Relaxed structures: C2/m Pt3Si(10-1) on F-43m ZnS(110)

1 cell of Pt3Si(10-1) on 2 of ZnS(110), with [101] along [001]; the film is strained by −3.2% and −4.4% in the plane and +4.3% along its normal. The learned potential PET-MAD placed the film on the substrate, for up to three pairs of terminations. DFT then relaxed up to 6 Å on each side of the interface, with the rest of the substrate held and the rest of the film rigid, and the same atoms of each slab alone.

The interface (30 Pt, 20 S, 10 Si and 20 Zn atoms), relaxed in r2SCAN+rVV10:
80
Lattice="0 5.3705 0 -7.595 0 0 0 0 46.08" pbc="T T F"
S -3.799 4.121 6.761
S -0.002 4.121 6.761
Zn -5.699 3.067 7.326
Zn -1.902 3.067 7.326
Zn -7.593 5.366 8.701
Zn -3.796 5.366 8.701
S -5.695 1.343 8.803
S -1.898 1.343 8.803
Zn -5.695 2.696 10.709
Zn -1.898 2.696 10.709
S -7.594 4.047 10.66
S -3.796 4.047 10.66
Zn -3.798 0 12.579
Zn 0 0 12.579
S -5.696 1.343 12.579
S -1.899 1.343 12.579
Zn -5.696 2.685 14.478
Zn -1.899 2.685 14.478
S -3.798 4.028 14.478
S 0 4.028 14.478
Zn -3.798 0 16.377
Zn 0 0 16.377
S -5.696 1.343 16.377
S -1.899 1.343 16.377
Zn -5.696 2.685 18.276
Zn -1.899 2.685 18.276
S -3.798 4.028 18.276
S 0 4.028 18.276
S -5.695 1.309 20.13
S -1.898 1.346 20.165
Zn -3.777 5.362 20.194
Zn -0.018 5.362 20.194
Zn -5.695 2.751 21.914
Zn -1.897 2.702 22.051
S -7.589 4.03 22.108
S -3.8 4.03 22.107
S -5.694 1.308 23.75
S -1.896 1.298 23.876
Zn -3.777 5.257 24.127
Zn -0.014 5.257 24.13
Si -5.694 2.445 25.583
Pt -1.897 0.036 25.969
Pt -7.146 4.066 26.42
Pt -4.242 4.067 26.418
Pt -7.22 1.385 27.089
Pt -4.169 1.389 27.092
Pt -1.896 3.145 27.548
Si -1.896 0.892 28.134
Si -5.694 5.249 28.079
Pt -5.698 2.999 28.806
Pt -3.398 4.78 29.196
Pt -0.393 4.78 29.203
Pt -0.449 2.099 29.841
Pt -3.353 2.098 29.85
Pt -5.691 0.242 30.467
Si -1.897 3.609 30.947
Si -5.678 3.189 31.118
Pt -1.889 0.526 31.612
Pt -7.084 1.765 32.438
Pt -4.024 4.399 32.439
Pt -4.282 1.712 32.452
Pt -7.345 4.448 32.456
Pt -1.886 2.948 33.281
Si -5.683 0.274 33.739
Si -1.88 5.287 33.902
Pt -5.677 3.154 34.457
Pt -3.353 1.397 35.063
Pt -0.404 1.396 35.053
Pt -3.321 4.083 35.53
Pt -0.435 4.083 35.532
Pt -5.678 0.382 36.039
Si -1.875 2.572 36.683
Si -5.678 3.366 36.792
Pt -1.883 0.348 37.325
Pt -7.18 1.943 37.982
Pt -4.178 1.943 37.991
Pt -4.212 4.616 38.25
Pt -7.148 4.617 38.251
Pt -1.882 3.339 38.772
Si -5.679 0.685 39.357

The strained slab of C2/m Pt3Si(10-1) alone (30 Pt and 10 Si atoms), relaxed in r2SCAN+rVV10:
40
Lattice="0 5.3705 0 -7.595 0 0 0 0 26.88" pbc="T T F"
Si -5.696 2.811 6.605
Pt -1.897 0.258 7.119
Pt -7.179 4.306 7.57
Pt -4.212 4.307 7.568
Pt -7.196 1.6 7.96
Pt -4.196 1.6 7.961
Pt -1.898 3.147 8.414
Si -5.696 0.116 9.083
Si -1.9 0.973 9.241
Pt -5.696 3.176 9.861
Pt -3.348 4.78 10.262
Pt -0.448 4.784 10.267
Pt -3.391 2.104 10.814
Pt -0.408 2.107 10.806
Pt -5.694 0.349 11.43
Si -1.898 3.611 11.937
Si -5.682 3.279 12.153
Pt -1.89 0.594 12.609
Pt -7.085 1.832 13.434
Pt -4.283 1.78 13.449
Pt -4.025 4.466 13.435
Pt -7.346 4.516 13.453
Pt -1.887 3.016 14.277
Si -5.684 0.342 14.736
Si -1.881 5.355 14.899
Pt -5.678 3.222 15.454
Pt -0.405 1.464 16.05
Pt -3.355 1.464 16.06
Pt -3.322 4.151 16.526
Pt -0.436 4.151 16.529
Pt -5.679 0.449 17.035
Si -1.876 2.64 17.68
Si -5.679 3.433 17.789
Pt -1.884 0.416 18.322
Pt -7.181 2.011 18.979
Pt -4.179 2.01 18.988
Pt -7.149 4.684 19.248
Pt -4.213 4.684 19.247
Pt -1.883 3.407 19.768
Si -5.68 0.753 20.354
